Relaxed structures from a DFT study of gaseous CuCp(N2); name: (cyclopentadienyl)(dinitrogen)copper

They can include metastable forms and fragments. An ion may have rearranged or come apart. Learned potentials proposed many of the starting structures.

The neutral form of CuCp(N2) (5 C, 1 Cu, 5 H and 2 N atoms, singlet), relaxed in ωB97X-D3(BJ):
13
pbc="F F F"
Cu 0.19 -0.391 -0.956
C -0.761 1.208 0.212
C 0.638 1.197 0.494
C 0.961 -0.066 1.075
C -0.239 -0.836 1.152
C -1.303 -0.048 0.618
H -1.322 2.041 -0.211
H 1.332 2.02 0.325
H 1.945 -0.377 1.427
H -0.331 -1.837 1.572
H -2.351 -0.343 0.56
N 0.521 -1.08 -2.635
N 0.718 -1.488 -3.631

The anion of CuCp(N2) (5 C, 1 Cu, 5 H and 2 N atoms, charge -1, doublet), relaxed in ωB97X-D3(BJ):
13
pbc="F F F"
Cu 0.627 -0.262 -1.187
C -1.072 1.03 0.302
C 0.338 1.249 0.299
C 0.952 0.119 0.944
C -0.087 -0.771 1.333
C -1.322 -0.207 0.94
H -1.821 1.702 -0.122
H 0.847 2.165 -0.011
H 2.012 0.019 1.189
H 0.053 -1.734 1.831
H -2.303 -0.675 1.057
N 0.569 -1.272 -2.8
N 1.209 -1.362 -3.775
